Relaxed point defects in Tl2ZnGeTe4 (I-42m)

Each is one defect in a periodic cell, named by the atoms that it adds and removes. Nearby atoms may have rearranged, and its site needn't be the most stable one. Unless it was free, the lattice is the bulk crystal's, which may come from another functional.

One Te vacancy (Ge6Te23Tl12Zn6, charge +2), loosely relaxed in r2SCAN+rVV10:
47
Lattice="4.2232 4.2232 10.2381 -4.2232 -4.2232 10.2381 8.4465 -8.4465 0" pbc="T T T"
Zn 4.244 -4.226 0.034
Te 5.721 -5.658 1.782
Te 2.767 -2.788 1.778
Ge 4.23 -4.23 3.415
Zn -0.639 -0.685 3.858
Te 2.851 -5.687 5.102
Te 5.613 -2.758 5.08
Te 7.009 -7.004 5.158
Te 1.488 -1.424 5.169
Tl 4.338 -8.355 6.844
Zn 4.228 -4.207 6.849
Tl 8.441 -4.19 6.812
Tl 0.102 -4.103 6.783
Ge 0.038 0.032 6.841
Tl 4.248 0.031 6.865
Te 1.392 -6.973 8.499
Te 9.88 -6.921 8.463
Te 7.082 -1.458 8.488
Te -1.361 -1.416 8.512
Te 5.698 -5.637 8.617
Te 2.763 -2.775 8.608
Ge 3.821 3.73 9.779
Zn 8.491 -8.385 10.236
Tl 4.143 -8.322 10.224
Ge 4.226 -4.208 10.245
Tl 4.334 -0.101 10.226
Tl 0.074 -4.168 10.262
Tl 8.396 -4.168 10.278
Te 2.747 2.641 11.817
Te 2.809 -5.659 11.903
Te 5.62 -2.752 11.902
Te 6.993 -6.979 11.964
Te 1.494 -1.397 11.977
Ge 8.476 -8.391 13.597
Tl 8.315 -4.175 13.632
Tl 4.241 -8.307 13.696
Tl 0.071 -4.201 13.655
Zn 4.227 -4.207 13.673
Tl 4.254 -0.163 13.694
Te 9.903 -6.888 15.227
Te -1.359 -1.4 15.264
Te 5.706 -5.636 15.416
Te 2.759 -2.79 15.426
Zn 0.073 0.026 16.967
Ge 4.24 -4.212 17.071
Te 1.529 -1.456 18.717
Te 7.042 -6.998 18.757

One Te vacancy (Ge6Te23Tl12Zn6, charge -2), relaxed in r2SCAN+rVV10:
47
Lattice="4.2232 4.2232 10.2381 -4.2232 -4.2232 10.2381 8.4465 -8.4465 0" pbc="T T T"
Te 2.806 -2.805 1.644
Te 5.697 -5.644 1.691
Ge 4.21 -4.234 3.345
Zn -0.373 -0.486 3.843
Te 2.809 -5.697 5.001
Te 5.597 -2.811 5.043
Te 1.633 -1.554 5.056
Te 6.952 -6.997 5.155
Zn 4.186 -4.282 6.795
Tl -0.179 -4.217 6.781
Tl 4.275 -8.529 6.851
Tl 8.6 -4.313 6.86
Tl 4.128 0.059 6.884
Ge -0.019 -0.166 6.966
Te 1.411 -7.007 8.376
Te 7.044 -1.48 8.419
Te 2.721 -2.816 8.525
Te 9.908 -6.922 8.594
Te 5.656 -5.676 8.561
Te 6.769 -10.062 8.862
Zn 8.399 -8.445 10.178
Ge 4.207 -4.208 10.195
Tl -0.052 -4.117 10.242
Tl 4.144 0.197 10.222
Tl 4.217 -8.478 10.257
Tl 8.601 -4.307 10.302
Ge -3.815 -3.815 10.395
Te 5.608 -2.743 11.83
Te 2.964 2.913 11.837
Te 2.802 -5.665 11.866
Te 6.978 -6.991 11.995
Te 1.47 -1.403 11.972
Ge 8.456 -8.427 13.614
Tl 0.01 -4.307 13.625
Zn 4.228 -4.174 13.594
Tl 8.549 -4.116 13.627
Tl 4.258 0.061 13.608
Tl 4.179 -8.362 13.723
Te -1.406 -1.471 15.233
Te 9.843 -6.976 15.298
Te 5.666 -5.644 15.31
Te 2.735 -2.802 15.345
Ge 4.201 -4.248 16.999
Zn -0.024 -0.032 17.085
Te 7.019 -7.041 18.826
Te 1.446 -1.406 18.818
Zn 4.246 -4.243 20.392

One Te vacancy (Ge6Te23Tl12Zn6, charge +1, atomic moments summing to 0.6 μB), loosely relaxed in r2SCAN+rVV10:
47
Lattice="4.2232 4.2232 10.2381 -4.2232 -4.2232 10.2381 8.4465 -8.4465 0" pbc="T T T"
Te 5.72 -5.661 1.757
Te 2.776 -2.792 1.753
Ge 4.234 -4.228 3.398
Zn -0.584 -0.615 3.924
Te 2.855 -5.672 5.094
Te 5.626 -2.755 5.052
Te 6.999 -6.974 5.216
Te 1.496 -1.44 5.231
Tl 4.316 -8.393 6.846
Zn 4.256 -4.203 6.831
Tl 0.039 -4.139 6.768
Tl 8.571 -4.127 6.839
Ge 0.03 0.03 6.871
Tl 4.309 0.119 6.868
Te 1.399 -6.983 8.468
Te 9.977 -6.864 8.483
Te 7.067 -1.448 8.465
Te 5.707 -5.64 8.601
Te 2.762 -2.786 8.575
Te -1.369 -1.42 8.57
Ge 3.446 3.378 9.584
Zn 0.025 -8.454 10.245
Tl 4.16 -8.364 10.225
Tl 0.043 -4.201 10.24
Ge 4.224 -4.213 10.222
Tl 4.279 -0.096 10.238
Zn 0.089 0.068 10.245
Tl 8.395 -4.146 10.295
Te 2.808 -5.66 11.881
Te 5.623 -2.745 11.864
Te 7.023 -6.973 11.964
Te 1.499 -1.411 11.983
Te 2.723 2.686 11.989
Ge 8.502 -8.383 13.612
Zn 4.236 -4.194 13.636
Tl 8.377 -4.172 13.647
Tl 4.227 -8.309 13.706
Tl 0.051 -4.214 13.656
Tl 4.252 -0.087 13.664
Te 9.911 -6.907 15.287
Te -1.342 -1.388 15.264
Te 5.705 -5.617 15.369
Te 2.776 -2.781 15.369
Ge 4.231 -4.208 17.041
Zn 0.085 0.048 17.018
Te 7.034 -6.99 18.781
Te 1.517 -1.45 18.765

One Te vacancy (Ge6Te23Tl12Zn6, charge -1, atomic moments summing to 0.6 μB), loosely relaxed in r2SCAN+rVV10:
47
Lattice="4.2232 4.2232 10.2381 -4.2232 -4.2232 10.2381 8.4465 -8.4465 0" pbc="T T T"
Te 5.697 -5.653 1.704
Te 2.793 -2.821 1.686
Ge 4.229 -4.235 3.367
Zn -0.428 -0.464 3.77
Te 2.822 -5.697 5.021
Te 5.618 -2.794 5.044
Te 6.966 -6.974 5.146
Te 1.529 -1.486 5.132
Tl 4.225 -8.549 6.849
Tl -0.158 -4.255 6.792
Zn 4.215 -4.272 6.799
Tl 8.574 -4.272 6.848
Ge -0.02 -0.054 6.916
Tl 4.181 0.076 6.882
Te 1.407 -7.005 8.407
Te 7.025 -1.477 8.445
Te 2.737 -2.823 8.545
Te 9.881 -6.947 8.552
Te 5.677 -5.683 8.574
Te -1.528 -1.547 8.682
Tl 4.241 -8.492 10.25
Zn 8.419 -8.437 10.219
Ge 4.224 -4.218 10.199
Tl 4.183 0.141 10.217
Tl 8.572 -4.263 10.283
Tl -0.051 -4.138 10.252
Ge -3.821 -3.826 10.396
Te 5.622 -2.758 11.844
Te 2.965 2.902 11.774
Te 2.812 -5.671 11.864
Te 6.98 -7.002 11.994
Te 1.476 -1.403 11.981
Ge 8.448 -8.44 13.622
Tl -0.048 -4.266 13.63
Zn 4.225 -4.18 13.61
Tl 8.508 -4.158 13.62
Tl 4.271 0.045 13.627
Tl 4.204 -8.428 13.696
Te -1.43 -1.486 15.215
Te 9.827 -6.996 15.301
Te 5.661 -5.647 15.346
Te 2.735 -2.806 15.362
Ge 4.196 -4.245 17.025
Zn -0.057 -0.058 17.094
Te 7.022 -7.03 18.828
Te 1.443 -1.405 18.818
Zn 4.237 -4.25 20.41

One Zn vacancy (Ge6Te24Tl12Zn5, charge -2), relaxed in r2SCAN+rVV10:
47
Lattice="4.2232 4.2232 10.2381 -4.2232 -4.2232 10.2381 8.4465 -8.4465 0" pbc="T T T"
Ge 8.44 -8.45 0.09
Te 5.672 -5.644 1.696
Te 2.769 -2.801 1.696
Ge 4.218 -4.227 3.373
Te 2.831 -5.671 5.048
Te 5.624 -2.773 5.02
Te 6.91 -6.961 5.279
Te 1.533 -1.494 5.276
Ge 0 -0.004 6.732
Tl -0.029 -4.207 6.796
Zn 4.237 -4.21 6.809
Tl 8.459 -4.226 6.797
Tl 4.224 -8.4 6.863
Tl 4.227 -0.07 6.852
Te 1.381 -6.979 8.438
Te 9.838 -7.011 8.451
Te 7.062 -1.474 8.455
Te -1.379 -1.433 8.471
Te 5.666 -5.634 8.569
Te 2.771 -2.816 8.561
Tl 4.27 -8.445 10.227
Zn 8.455 -8.432 10.233
Tl 4.164 0.016 10.211
Tl 8.439 -4.274 10.263
Tl 0.008 -4.184 10.262
Ge 4.212 -4.228 10.263
Te 5.694 -11.132 11.754
Te 2.749 2.683 11.769
Te 2.821 -5.687 11.937
Te 5.62 -2.762 11.914
Te 6.985 -7.031 12.021
Te 1.446 -1.421 12.021
Tl -0.263 -4.259 13.63
Tl 8.691 -4.188 13.63
Tl 4.211 -8.789 13.681
Ge 8.433 -8.456 13.691
Zn 4.226 -4.216 13.655
Tl 4.23 0.292 13.673
Te 9.812 -6.985 15.359
Te 5.686 -5.657 15.388
Te 2.749 -2.791 15.39
Te -1.375 -1.468 15.395
Ge 4.216 -4.228 17.021
Zn 8.447 -8.432 17.139
Te 6.984 -7.013 18.877
Te 1.456 -1.426 18.872
Zn 4.221 -4.219 20.426

One Tl vacancy (Ge6Te24Tl11Zn6, charge -1), relaxed in r2SCAN+rVV10:
47
Lattice="4.2232 4.2232 10.2381 -4.2232 -4.2232 10.2381 8.4465 -8.4465 0" pbc="T T T"
Te 5.7 -5.66 1.74
Te 2.769 -2.811 1.737
Ge 4.219 -4.261 3.39
Zn 0.043 0.008 3.399
Te 5.618 -2.776 5.024
Te 2.835 -5.683 5.091
Te 6.998 -7.043 5.154
Te 1.478 -1.439 5.173
Tl 8.445 -4.223 6.652
Tl -0.003 -4.222 6.831
Zn 4.265 -4.221 6.825
Ge -0.016 -0.031 6.821
Tl 4.234 -0.01 6.845
Tl 4.231 -8.457 7.186
Te 1.424 -6.996 8.479
Te 9.832 -6.999 8.452
Te -1.411 -1.456 8.513
Te 7.07 -1.457 8.477
Te 5.68 -5.658 8.592
Te 2.771 -2.796 8.568
Zn 0.042 -8.452 10.231
Zn 8.429 -8.425 10.24
Ge 4.224 -4.235 10.23
Tl 4.22 0 10.221
Ge 4.22 4.217 10.23
Tl 0.01 -4.232 10.264
Tl 8.45 -4.233 10.272
Te 5.614 -11.204 11.851
Te 2.847 -5.697 11.882
Te 5.615 -2.761 11.883
Te 2.843 2.753 11.906
Te 6.982 -7.011 11.985
Te 1.465 -1.416 11.982
Tl 4.232 -8.454 13.352
Ge 8.452 -8.421 13.634
Tl -0.002 -4.219 13.623
Zn 4.2 -4.215 13.645
Tl 4.235 -0.006 13.692
Tl 8.454 -4.215 13.757
Te 9.845 -6.991 15.314
Te -1.387 -1.446 15.286
Te 5.68 -5.63 15.394
Te 2.752 -2.787 15.414
Zn 8.424 -8.439 17.071
Ge 4.235 -4.211 17.059
Te 6.994 -7.018 18.834
Te 1.46 -1.437 18.809

One Ge vacancy (Ge5Te24Tl12Zn6, charge -4), relaxed in r2SCAN+rVV10:
47
Lattice="4.2232 4.2232 10.2381 -4.2232 -4.2232 10.2381 8.4465 -8.4465 0" pbc="T T T"
Te 5.683 -5.648 1.708
Te 2.762 -2.796 1.707
Zn 0 -0.001 3.108
Ge 4.217 -4.229 3.382
Te 2.822 -5.693 5.025
Te 5.621 -2.763 5.012
Te 7.002 -7.026 5.086
Te 1.441 -1.426 5.089
Ge -0.005 -0.006 6.726
Tl -0.112 -4.417 6.808
Zn 4.226 -4.227 6.768
Tl 8.55 -4.014 6.819
Tl 4.091 -8.488 6.9
Tl 4.373 0.036 6.889
Te 1.396 -6.995 8.434
Te 9.804 -7.017 8.439
Te 5.701 -5.648 8.51
Te 2.757 -2.8 8.509
Te -1.356 -1.438 8.456
Te 7.054 -1.442 8.464
Tl 4.29 -8.797 10.23
Zn 0.013 -8.432 10.21
Ge 4.225 -4.229 10.153
Tl 4.159 0.358 10.224
Tl -0.271 -4.237 10.272
Tl 8.729 -4.218 10.274
Zn 0.001 0.001 10.283
Te 2.848 -5.694 11.809
Te 5.615 -2.746 11.78
Te 5.764 -11.086 12
Te 2.686 2.643 11.992
Te 7.009 -7.019 12.072
Te 1.436 -1.426 12.078
Zn 4.243 -4.209 13.532
Tl 4.4 -8.666 13.695
Tl 8.62 -4.354 13.657
Tl -0.177 -4.094 13.66
Tl 4.035 0.227 13.686
Ge 8.435 -8.454 13.789
Te 5.66 -5.616 15.293
Te 2.798 -2.821 15.286
Te 9.779 -7.036 15.531
Te -1.348 -1.416 15.55
Ge 4.219 -4.226 17.004
Zn 8.446 -8.443 17.476
Te 6.845 -6.894 18.828
Te 1.6 -1.553 18.819

One Ge vacancy (Ge5Te24Tl12Zn6, charge -3, atomic moments summing to 0.6 μB), relaxed in r2SCAN+rVV10:
47
Lattice="4.2232 4.2232 10.2381 -4.2232 -4.2232 10.2381 8.4465 -8.4465 0" pbc="T T T"
Te 5.693 -5.65 1.737
Te 2.764 -2.789 1.728
Zn -0.003 -0.003 3.119
Ge 4.218 -4.227 3.399
Te 2.83 -5.693 5.049
Te 5.615 -2.754 5.031
Te 7.002 -7.034 5.089
Te 1.447 -1.418 5.097
Ge -0.006 -0.006 6.742
Tl -0.027 -4.329 6.785
Zn 4.234 -4.229 6.79
Tl 8.453 -4.103 6.783
Tl 4.158 -8.428 6.882
Tl 4.277 -0.066 6.877
Te 9.815 -7.007 8.434
Te 1.4 -6.977 8.477
Te 5.703 -5.645 8.546
Te 2.754 -2.804 8.54
Te 7.063 -1.457 8.508
Te -1.364 -1.439 8.462
Tl 4.249 -8.762 10.219
Zn 0.02 -8.433 10.241
Ge 4.227 -4.222 10.193
Tl 4.18 0.296 10.219
Tl -0.176 -4.232 10.271
Tl 8.716 -4.215 10.27
Zn 0.018 0.001 10.268
Te 5.6 -2.739 11.837
Te 5.731 -11.128 11.926
Te 2.852 -5.692 11.855
Te 7.001 -7.024 12.037
Te 2.714 2.642 11.957
Te 1.453 -1.43 12.054
Tl 8.599 -4.352 13.63
Zn 4.226 -4.211 13.583
Tl -0.187 -4.077 13.636
Tl 4.427 -8.676 13.663
Ge 8.439 -8.45 13.74
Tl 4.023 0.225 13.674
Te 5.653 -5.618 15.359
Te 2.79 -2.816 15.405
Te 9.786 -7.018 15.471
Te -1.356 -1.432 15.48
Ge 4.232 -4.234 17.072
Zn 8.429 -8.423 17.361
Te 6.844 -6.902 18.752
Te 1.564 -1.497 18.773

One interstitial Te atom (Ge6Te25Tl12Zn6, charge -2), relaxed in r2SCAN+rVV10:
49
Lattice="4.2232 4.2232 10.2381 -4.2232 -4.2232 10.2381 8.4465 -8.4465 0" pbc="T T T"
Te 2.428 -2.765 1.155
Te 5.746 -5.766 1.746
Ge 3.376 -5.017 2.964
Zn 8.431 -8.413 3.483
Te 4.128 -2.571 3.589
Te 6.934 -6.969 5.185
Te 1.448 -1.386 5.297
Te 2.78 -5.807 5.506
Te 5.995 -2.735 5.712
Tl 4.282 -0.07 6.737
Ge 8.322 -8.455 6.873
Tl 4.213 -8.402 6.924
Zn 4.311 -4.288 6.939
Tl 8.634 -4.274 6.858
Tl 0.1 -4.235 6.853
Te 9.836 -7.005 8.456
Te 6.983 -9.888 8.617
Te 1.442 -7.032 8.575
Te 2.758 -2.856 8.639
Te 7.139 -1.465 8.612
Te 5.696 -5.758 8.723
Tl 4.118 -0.054 10.045
Zn 8.384 -8.337 10.234
Tl -0.085 -4.401 10.233
Zn 0.11 -8.473 10.315
Tl 4.199 -8.511 10.291
Ge 4.198 -4.301 10.282
Tl 8.513 -4.194 10.316
Te 5.619 -2.721 11.835
Te 5.609 -11.261 11.926
Te 2.715 -5.671 11.945
Te 1.519 -1.223 11.947
Te 2.852 2.778 11.933
Te 6.945 -6.908 11.985
Tl 0.149 -3.627 13.542
Ge 8.453 -8.284 13.617
Zn 4.23 -4.187 13.645
Tl 3.911 -8.384 13.708
Tl 8.368 -4.181 13.716
Tl 4.345 0.184 13.663
Te 7.038 -9.744 15.248
Te 9.9 -6.867 15.249
Te 5.68 -5.636 15.392
Te 2.83 -2.75 15.446
Zn 8.465 -8.292 17.003
Ge 4.25 -4.238 17.127
Te 1.41 -1.368 18.634
Te 7.008 -7.012 18.821
Ge 0.024 -0.038 20.45

One interstitial Te atom (Ge6Te25Tl12Zn6, charge -1, atomic moments summing to 0.6 μB), relaxed in r2SCAN+rVV10:
49
Lattice="4.2232 4.2232 10.2381 -4.2232 -4.2232 10.2381 8.4465 -8.4465 0" pbc="T T T"
Ge 0.02 -0.015 0.004
Te 2.45 -2.954 1.144
Te 5.738 -5.782 1.742
Ge 3.473 -4.918 2.932
Zn 8.436 -8.412 3.491
Te 4.207 -2.502 3.592
Te 6.934 -6.977 5.191
Te 1.458 -1.381 5.297
Te 2.748 -5.786 5.398
Te 5.959 -2.681 5.749
Tl 4.26 -0.004 6.74
Tl 0.041 -4.19 6.839
Ge 8.337 -8.455 6.879
Tl 4.233 -8.439 6.93
Zn 4.278 -4.292 6.905
Tl 8.624 -4.278 6.868
Te 1.449 -7.009 8.482
Te 9.824 -6.989 8.472
Te 2.73 -2.882 8.636
Te -1.446 -1.451 8.621
Te 7.149 -1.493 8.573
Te 5.692 -5.745 8.684
Tl 4.068 -0.103 10.02
Zn 0.201 -8.529 10.223
Zn 8.365 -8.314 10.246
Tl 4.239 -8.462 10.305
Tl -0.056 -4.402 10.279
Ge 4.201 -4.304 10.272
Tl 8.494 -4.231 10.323
Te 5.607 -11.236 11.937
Te 2.725 -5.678 11.934
Te 5.594 -2.736 11.866
Te 2.865 2.776 11.94
Te 6.922 -6.904 12.01
Te 1.502 -1.203 11.955
Ge 8.439 -8.276 13.64
Tl 0.145 -3.572 13.552
Tl 3.951 -8.388 13.736
Zn 4.216 -4.199 13.654
Tl 8.379 -4.2 13.714
Tl 4.277 0.142 13.665
Te 7.039 -9.744 15.285
Te 9.882 -6.868 15.286
Te 5.688 -5.655 15.38
Te 2.819 -2.748 15.443
Zn 8.461 -8.305 17.04
Ge 4.244 -4.254 17.087
Te 1.428 -1.377 18.712
Te 7.005 -7.006 18.846

One interstitial Zn atom (Ge6Te24Tl12Zn7, charge +2), relaxed in r2SCAN+rVV10:
49
Lattice="4.2232 4.2232 10.2381 -4.2232 -4.2232 10.2381 8.4465 -8.4465 0" pbc="T T T"
Te 5.646 -5.62 1.717
Te 2.834 -2.877 1.701
Zn 7.389 -7.417 2.827
Zn 1.119 -1.078 2.824
Ge 4.237 -4.244 3.492
Te 2.859 -5.708 5.124
Te 5.633 -2.772 5.099
Te 6.898 -6.946 5.307
Te 1.606 -1.539 5.309
Ge 0.026 -0.022 6.744
Tl 8.522 -4.269 6.807
Tl -0.038 -4.196 6.794
Tl 4.274 -8.577 6.863
Zn 4.26 -4.238 6.876
Tl 4.235 0.077 6.857
Te 1.442 -6.995 8.411
Te 9.859 -7.005 8.417
Te -1.356 -1.472 8.434
Te 7.064 -1.485 8.435
Te 5.702 -5.673 8.633
Te 2.794 -2.815 8.621
Tl 4.241 -8.378 10.2
Tl 8.408 -4.281 10.236
Tl 0.094 -4.232 10.223
Tl 4.264 -0.097 10.192
Zn 0.035 -0.012 10.189
Ge 4.24 -4.245 10.261
Te 5.597 -11.285 11.922
Te 2.832 -5.713 11.901
Te 5.668 -2.772 11.873
Te 2.897 2.789 11.944
Te 7.011 -7.054 11.953
Te 1.489 -1.434 11.954
Tl 0.205 -4.185 13.636
Zn 4.261 -4.234 13.63
Ge 0.02 -0.03 13.617
Tl 4.265 -8.259 13.71
Tl 8.272 -4.285 13.653
Tl 4.228 -0.24 13.698
Te 9.874 -7.002 15.247
Te -1.372 -1.486 15.281
Te 5.718 -5.678 15.38
Te 2.778 -2.809 15.372
Ge 4.244 -4.243 17.017
Zn 0.038 -0.008 17.021
Te 6.998 -7.034 18.786
Te 1.512 -1.45 18.788
Zn 4.275 -4.25 20.302
Ge 0.022 -0.03 20.357

One interstitial Zn atom (Ge6Te24Tl12Zn7, charge +1, atomic moments summing to 0.6 μB), relaxed in r2SCAN+rVV10:
49
Lattice="4.2232 4.2232 10.2381 -4.2232 -4.2232 10.2381 8.4465 -8.4465 0" pbc="T T T"
Te 5.659 -5.639 1.707
Te 2.823 -2.853 1.705
Zn 7.435 -7.438 2.801
Zn 1.068 -1.048 2.799
Ge 4.241 -4.249 3.487
Te 2.845 -5.707 5.123
Te 5.644 -2.78 5.103
Te 6.914 -6.946 5.284
Te 1.599 -1.541 5.282
Ge 0.032 -0.023 6.728
Tl -0.036 -4.243 6.806
Tl 8.525 -4.227 6.816
Tl 4.264 0.084 6.85
Tl 4.252 -8.58 6.854
Zn 4.255 -4.242 6.868
Te 1.443 -7.013 8.425
Te 9.862 -7.004 8.405
Te -1.352 -1.473 8.418
Te 7.062 -1.475 8.451
Te 5.7 -5.681 8.623
Te 2.797 -2.806 8.616
Tl 4.235 -8.44 10.195
Tl 8.461 -4.266 10.242
Tl 0.045 -4.234 10.23
Ge 4.242 -4.246 10.25
Zn 0.035 -0.013 10.181
Tl 4.26 -0.04 10.191
Te 2.83 -5.714 11.883
Te 5.676 -2.773 11.855
Te 7.019 -7.056 11.953
Te -2.788 -2.803 11.987
Te 1.48 -1.429 11.956
Te 2.821 2.758 12.019
Tl 0.178 -4.173 13.65
Zn 4.262 -4.233 13.615
Ge 0.018 -0.027 13.639
Tl 4.285 -8.297 13.712
Tl 8.309 -4.303 13.662
Tl 4.22 -0.199 13.706
Te 9.864 -7.023 15.296
Te 2.789 -2.813 15.349
Te -1.371 -1.467 15.32
Te 5.712 -5.67 15.356
Ge 4.242 -4.247 17.015
Zn 0.032 -0.015 17.078
Te 6.938 -7.003 18.735
Te 1.571 -1.481 18.731
Zn 4.259 -4.234 20.331
Ge 0.018 -0.035 20.352

One interstitial Tl atom (Ge6Te24Tl13Zn6, charge +3), loosely relaxed in r2SCAN+rVV10:
49
Lattice="4.2232 4.2232 10.2381 -4.2232 -4.2232 10.2381 8.4465 -8.4465 0" pbc="T T T"
Te 5.641 -5.681 1.684
Te 2.674 -2.803 1.713
Zn 8.459 -8.402 3.229
Ge 4.094 -4.316 3.267
Te 5.768 -2.961 4.836
Te 7.006 -7.009 5.09
Te 2.806 -5.685 5.073
Te 1.316 -1.393 5.088
Zn 5.146 -5.304 6.196
Tl 3.871 -1.93 6.656
Tl 4.203 -8.613 6.842
Ge 8.391 -8.41 6.85
Tl 0.038 -4.179 6.784
Tl 8.529 -4.182 6.821
Tl 4.306 0.97 6.959
Te 1.344 -6.991 8.439
Te 6.981 -1.488 8.44
Te 9.797 -6.95 8.48
Te -1.389 -1.437 8.516
Te 5.751 -5.699 8.673
Te 2.469 -2.78 8.915
Tl 4.106 -8.394 10.147
Ge 4.213 -4.242 10.221
Ge 12.549 -4.147 10.195
Tl 4.241 -0.074 10.234
Zn 8.394 -0.007 10.191
Zn 8.419 -8.427 10.276
Tl -0.049 -4.479 10.341
Tl 8.392 -4.167 10.303
Te 5.595 -11.151 11.779
Te 2.799 2.767 11.838
Te 2.832 -5.714 11.871
Te 5.585 -2.766 11.884
Te 6.986 -6.976 12.031
Te 1.445 -1.399 12.015
Tl 4.366 -8.432 13.558
Zn 4.208 -4.253 13.623
Tl 8.412 -4.202 13.643
Tl -0.029 -4.095 13.616
Ge 8.499 -8.36 13.654
Tl 4.141 -0.061 13.666
Te 7.023 -9.789 15.304
Te 9.922 -6.889 15.27
Te 5.656 -5.649 15.39
Te 2.739 -2.805 15.373
Zn 8.434 -8.171 17.017
Ge 4.177 -4.246 17.041
Te 6.874 -6.944 18.775
Te 1.505 -1.223 18.79

One interstitial Tl atom (Ge6Te24Tl13Zn6, charge +1), loosely relaxed in r2SCAN+rVV10:
49
Lattice="4.2232 4.2232 10.2381 -4.2232 -4.2232 10.2381 8.4465 -8.4465 0" pbc="T T T"
Te 2.698 -3.096 1.569
Te 5.729 -5.784 1.834
Ge 4.175 -4.349 3.383
Zn 8.153 -8.522 3.477
Tl 3.01 -0.741 3.504
Te 5.541 -2.772 4.964
Te 2.774 -5.698 5.109
Te 6.823 -6.972 5.176
Te 0.976 -1.629 5.415
Tl 4.295 0.004 6.75
Tl 4.232 -8.509 6.846
Tl 8.432 -4.278 6.8
Zn 4.216 -4.211 6.804
Ge 8.156 -8.396 6.936
Tl 0.049 -4.314 7.175
Te 9.768 -6.962 8.376
Te 7.109 -1.582 8.455
Te 6.852 -9.879 8.636
Te 1.581 -7.12 8.633
Te 5.664 -5.651 8.558
Te 2.764 -2.818 8.594
Tl 4.219 -0.037 10.073
Zn 8.213 -8.2 10.157
Ge 4.233 -4.231 10.236
Zn 8.588 -0.234 10.219
Ge 4.164 4.125 10.242
Tl 4.231 -8.512 10.269
Tl 8.439 -4.26 10.274
Tl -0.072 -4.324 10.449
Te 1.46 -1.099 11.712
Te 2.933 -5.726 11.943
Te 5.608 -2.745 11.885
Te 2.762 2.652 11.871
Te 5.497 -11.327 11.961
Te 6.868 -6.942 12.066
Tl 1.311 -3.512 13.465
Ge 8.443 -8.39 13.584
Tl 4.212 -8.516 13.739
Zn 4.475 -4.27 13.73
Tl 8.414 -4.251 13.653
Tl 4.159 -0.081 13.716
Te -1.311 -1.535 15.208
Te 1.413 1.393 15.297
Te 5.807 -5.787 15.437
Te 3.106 -2.75 15.706
Zn 0 -0.052 17.033
Ge 4.47 -4.385 17.206
Te 6.987 -7.097 18.797
Te 1.443 -1.481 18.83

One interstitial Tl atom (Ge6Te24Tl13Zn6, charge +2, atomic moments summing to 0.6 μB), loosely relaxed in r2SCAN+rVV10:
49
Lattice="4.2232 4.2232 10.2381 -4.2232 -4.2232 10.2381 8.4465 -8.4465 0" pbc="T T T"
Te 5.688 -5.691 1.606
Te 2.722 -2.805 1.727
Zn 8.443 -8.401 3.186
Ge 4.263 -4.258 3.227
Te 5.93 -2.858 4.74
Te 2.919 -5.629 5.037
Te 7.012 -7.001 5.084
Te 1.291 -1.292 5.078
Zn 5.335 -5.222 6.138
Tl 3.52 -2.791 6.517
Tl -0.117 -4.134 6.848
Tl 8.615 -4.145 6.809
Tl 4.206 -8.572 6.862
Ge 8.389 -8.367 6.88
Tl 4.273 0.444 6.904
Te 1.361 -6.932 8.437
Te 6.978 -1.438 8.409
Te 7.031 -9.829 8.537
Te 9.788 -6.927 8.514
Te 5.684 -5.597 8.677
Te 2.371 -2.592 9.144
Tl 4.116 -8.357 10.189
Tl 8.357 -4.123 10.246
Tl 4.267 -0.013 10.246
Zn 8.395 -8.354 10.31
Ge 4.139 -4.154 10.264
Tl -0.103 -4.475 10.357
Te 5.616 -11.177 11.758
Te 11.226 -5.652 11.805
Te 2.84 -5.688 11.934
Te 5.603 -2.714 11.894
Te 6.953 -6.926 12.048
Te 1.408 -1.367 12.035
Tl 4.402 -8.509 13.584
Zn 4.222 -4.181 13.636
Tl 8.443 -4.202 13.595
Ge 8.427 -8.347 13.701
Tl -0.015 -4.118 13.663
Tl 4.151 0.007 13.685
Te 7.027 -9.845 15.334
Te 9.88 -6.873 15.303
Te 5.676 -5.592 15.394
Te 2.749 -2.746 15.374
Zn 8.461 -8.321 17.028
Ge 4.19 -4.185 17.038
Te 6.937 -6.943 18.751
Te 1.455 -1.362 18.761
Ge 8.379 -8.404 20.388
Zn 4.177 -4.218 20.393

One interstitial Ge atom (Ge7Te24Tl12Zn6, charge +4), relaxed in r2SCAN+rVV10:
49
Lattice="4.2232 4.2232 10.2381 -4.2232 -4.2232 10.2381 8.4465 -8.4465 0" pbc="T T T"
Te 2.719 -2.864 1.658
Te 5.698 -5.634 1.822
Ge 2.568 -0.616 3.011
Zn 7.897 -8.412 3.388
Ge 4.196 -4.226 3.447
Te 5.519 -2.667 5.048
Te 2.783 -5.637 5.094
Te 6.856 -6.906 5.211
Te 1.336 -1.51 5.169
Tl 4.201 -8.514 6.825
Ge 8.355 -8.307 6.824
Tl -0.159 -4.226 6.782
Zn 4.153 -4.176 6.852
Tl 8.503 -4.223 6.896
Tl 4.157 0.014 6.895
Te 1.453 -6.955 8.391
Te -1.413 -1.473 8.404
Te 9.828 -6.983 8.478
Te 7.064 -1.436 8.491
Te 5.637 -5.602 8.59
Te 2.704 -2.764 8.627
Zn 0.35 -8.638 10.059
Tl 0.084 -4.237 10.146
Zn 8.343 -8.435 10.189
Tl 4.286 -8.325 10.177
Ge 4.227 -4.148 10.247
Tl 4.155 -0.083 10.168
Ge 4.14 4.035 10.18
Tl 8.422 -4.222 10.297
Te 5.495 -11.359 11.945
Te 5.666 -2.683 11.862
Te 2.713 2.612 11.866
Te 6.936 -7.035 11.976
Te 2.876 -5.651 11.951
Te 1.405 -1.423 11.971
Ge 8.369 -8.465 13.65
Zn 4.464 -4.228 13.634
Tl 8.328 -4.237 13.637
Tl 4.169 -0.033 13.607
Tl 0.873 -3.94 13.684
Tl 4.174 -8.352 13.771
Te 9.781 -7.018 15.278
Te -1.412 -1.552 15.29
Te 5.734 -5.72 15.426
Te 2.898 -2.721 15.371
Ge 4.268 -4.288 17.052
Zn -0.017 -0.052 17.052
Te 1.469 -1.495 18.794
Te 7.012 -7.054 18.852
